Relaxed crystal structures

PtSi (P212121), relaxed in r2SCAN:
{"group": "P2_12_12_1", "cell": {"a": 5.626, "b": 3.632, "c": 5.929}, "sites": [["Pt", "4a", 0.9919, 0.293, 0.4441], ["Si", "4a", 0.1757, 0.2745, 0.8312]]}

PtSi (P212121), relaxed in LDA:
{"group": "P2_12_12_1", "cell": {"a": 5.548, "b": 3.606, "c": 5.867}, "sites": [["Pt", "4a", 0.9963, 0.2758, 0.4421], ["Si", "4a", 0.177, 0.2637, 0.8345]]}
